Relaxed structures: Fm-3m SrS(100) on Pnma ThS2(001)

5 cells of SrS(100) on 3 of ThS2(001), with [011] along [010]; the film is strained by +2.4% and +0.6% in the plane and −0.3% along its normal. The learned potential PET-MAD placed the film on the substrate, for up to three pairs of terminations. DFT then relaxed up to 6 Å on each side of the interface, with the rest of the substrate held and the rest of the film rigid, and the same atoms of each slab alone.

The interface (102 S, 30 Sr and 36 Th atoms), relaxed in r2SCAN+rVV10:
168
Lattice="4.2853 0 0 0 21.8078 0 0 0 56" pbc="T T F"
S 1.069 3.367 6.981
S 1.069 10.636 6.981
S 1.069 17.905 6.981
S 3.211 6.24 7.703
S 3.211 13.509 7.703
S 3.211 20.778 7.703
Th 3.209 1.849 7.829
Th 3.209 9.118 7.829
Th 3.209 16.388 7.829
S 1.07 0.915 9.288
S 1.07 8.184 9.288
S 1.07 15.454 9.288
Th 1.063 5.428 9.381
Th 1.063 12.698 9.381
Th 1.063 19.967 9.381
S 3.211 3.477 10.032
S 3.211 10.746 10.032
S 3.211 18.015 10.032
S 3.213 7.063 11.467
S 3.213 14.332 11.467
S 3.213 21.602 11.467
Th 1.071 1.782 11.914
Th 1.071 9.051 11.914
Th 1.071 16.32 11.914
S 1.071 4.651 12.245
S 1.071 11.92 12.245
S 1.071 19.189 12.245
S 3.214 2.619 13.453
S 3.214 9.888 13.453
S 3.214 17.157 13.453
Th 3.214 5.446 13.871
Th 3.214 12.715 13.871
Th 3.214 19.985 13.871
S 1.071 0.209 14.277
S 1.071 7.479 14.277
S 1.071 14.748 14.277
S 1.071 3.844 15.733
S 1.071 11.113 15.733
S 1.071 18.382 15.733
Th 3.214 1.812 16.139
Th 3.214 9.081 16.139
Th 3.214 16.35 16.139
S 3.214 6.253 16.557
S 3.214 13.522 16.557
S 3.214 20.792 16.557
S 1.071 1.016 17.765
S 1.071 8.285 17.765
S 1.071 15.555 17.765
Th 1.071 5.458 18.183
Th 1.071 12.727 18.183
Th 1.071 19.996 18.183
S 3.214 3.425 18.589
S 3.214 10.695 18.589
S 3.214 17.964 18.589
S 3.214 7.06 20.045
S 3.214 14.329 20.045
S 3.214 21.599 20.045
Th 1.071 1.823 20.451
Th 1.071 9.092 20.451
Th 1.071 16.362 20.451
S 1.071 4.651 20.869
S 1.071 11.92 20.869
S 1.071 19.189 20.869
S 3.214 2.619 22.077
S 3.214 9.888 22.077
S 3.214 17.157 22.077
Th 3.214 5.446 22.495
Th 3.214 12.715 22.495
Th 3.214 19.985 22.495
S 1.071 0.209 22.901
S 1.071 7.479 22.901
S 1.071 14.748 22.901
S 1.071 3.844 24.358
S 1.071 11.113 24.358
S 1.071 18.382 24.358
Th 3.214 1.812 24.763
Th 3.214 9.081 24.763
Th 3.214 16.35 24.763
S 3.214 6.253 25.181
S 3.214 13.522 25.181
S 3.214 20.792 25.181
S 1.071 1.016 26.389
S 1.071 8.285 26.389
S 1.071 15.555 26.389
Th 1.071 5.432 26.768
Th 1.071 12.711 26.756
Th 1.071 19.989 26.794
S 3.214 3.42 27.202
S 3.215 10.701 27.184
S 3.214 17.94 27.223
S 3.215 7.077 28.525
S 3.215 21.622 28.607
S 3.216 14.329 28.67
Th 1.072 9.061 29.072
Th 1.073 1.856 29.176
Th 1.075 16.292 29.194
S 1.072 4.619 29.42
S 1.073 11.815 29.411
S 1.073 19.053 29.454
S 3.214 9.787 30.846
S 3.215 2.73 30.887
Th 3.215 5.576 30.902
Th 3.216 20.004 30.948
Th 3.217 12.595 30.971
S 3.216 17.105 30.997
S 1.072 7.276 31.281
S 1.073 21.756 31.383
S 1.075 14.305 31.541
Sr 1.087 8.94 33.62
Sr 1.078 17.18 33.673
S 3.217 6.107 33.797
S 3.223 11.272 33.848
S 3.219 19.559 33.793
Sr 1.075 3.971 34.162
Sr 1.076 21.775 34.24
S 3.219 1.975 34.348
S 3.221 15.292 34.332
Sr 1.078 13.331 34.354
S 1.079 8.706 36.777
Sr 3.221 6.484 36.906
Sr 3.222 10.886 37.019
S 1.078 17.442 37.035
S 1.077 4.329 37.086
Sr 3.22 19.521 37.052
Sr 3.22 2.091 37.181
S 1.079 13.026 37.188
Sr 3.221 15.321 37.167
S 1.078 21.685 37.155
S 3.221 2.133 40.079
Sr 1.078 4.314 40.079
S 3.221 6.495 40.079
Sr 1.078 8.676 40.079
S 3.221 10.857 40.079
Sr 1.078 13.037 40.079
S 3.221 15.218 40.079
Sr 1.078 17.399 40.079
S 3.221 19.58 40.079
Sr 1.078 21.76 40.079
Sr 3.221 2.133 43.083
S 1.078 4.314 43.083
Sr 3.221 6.495 43.083
S 1.078 8.676 43.083
Sr 3.221 10.857 43.083
S 1.078 13.037 43.083
Sr 3.221 15.218 43.083
S 1.078 17.399 43.083
Sr 3.221 19.58 43.083
S 1.078 21.76 43.083
S 3.223 2.137 46.077
Sr 1.084 4.318 46.091
S 3.223 6.499 46.077
Sr 1.084 8.68 46.091
S 3.223 10.86 46.077
Sr 1.084 13.042 46.091
S 3.223 15.222 46.077
Sr 1.084 17.403 46.091
S 3.223 19.583 46.077
Sr 1.084 21.765 46.091
Sr 3.224 2.135 49.015
Sr 3.224 6.497 49.015
Sr 3.224 10.858 49.015
Sr 3.224 15.22 49.015
Sr 3.224 19.581 49.015
S 1.081 4.317 49.062
S 1.081 8.678 49.062
S 1.081 13.04 49.062
S 1.081 17.401 49.062
S 1.081 21.763 49.062

The strained slab of Fm-3m SrS(100) alone (30 S and 30 Sr atoms), relaxed in r2SCAN+rVV10:
60
Lattice="4.2853 0 0 0 21.8078 0 0 0 28" pbc="T T F"
S 3.226 2.141 6.518
S 3.226 6.504 6.517
S 3.223 10.865 6.515
S 3.225 15.226 6.518
S 3.225 19.587 6.517
Sr 1.084 4.322 6.567
Sr 1.082 8.682 6.564
Sr 1.081 13.044 6.567
Sr 1.084 17.405 6.566
Sr 1.085 21.768 6.566
Sr 3.226 2.141 9.492
S 1.081 4.324 9.509
Sr 3.224 6.503 9.49
S 1.081 8.685 9.505
Sr 3.224 10.865 9.492
S 1.08 13.046 9.508
Sr 3.224 15.226 9.492
S 1.08 17.409 9.507
Sr 3.224 19.588 9.492
S 1.08 21.77 9.508
S 3.223 2.14 12.503
Sr 1.08 4.321 12.503
S 3.223 6.502 12.503
Sr 1.08 8.683 12.503
S 3.223 10.863 12.503
Sr 1.08 13.044 12.503
S 3.223 15.225 12.503
Sr 1.08 17.406 12.503
S 3.223 19.587 12.503
Sr 1.08 21.767 12.503
Sr 3.223 2.14 15.506
S 1.08 4.321 15.506
Sr 3.223 6.502 15.506
S 1.08 8.683 15.506
Sr 3.223 10.863 15.506
S 1.08 13.044 15.506
Sr 3.223 15.225 15.506
S 1.08 17.406 15.506
Sr 3.223 19.587 15.506
S 1.08 21.767 15.506
S 3.225 2.144 18.5
Sr 1.085 4.325 18.514
S 3.225 6.505 18.5
Sr 1.085 8.687 18.514
S 3.225 10.867 18.5
Sr 1.085 13.048 18.514
S 3.225 15.229 18.5
Sr 1.085 17.41 18.514
S 3.225 19.59 18.5
Sr 1.085 21.771 18.514
Sr 3.226 2.142 21.438
Sr 3.226 6.504 21.438
Sr 3.226 10.865 21.438
Sr 3.226 15.227 21.438
Sr 3.226 19.588 21.438
S 1.083 4.324 21.485
S 1.083 8.685 21.485
S 1.083 13.047 21.485
S 1.083 17.408 21.485
S 1.083 21.77 21.485
